Relaxed crystal structures

Li2CuP (Cmcm), relaxed in r2SCAN+rVV10:
{"group": "Cmcm", "cell": {"a": 7.463, "b": 6.423, "c": 4.822}, "sites": [["Li", "8g", 0.1755, 0.3543, 0.25], ["Cu", "4a", 0, 0, 0], ["P", "4c", 0, 0.7119, 0.25]]}
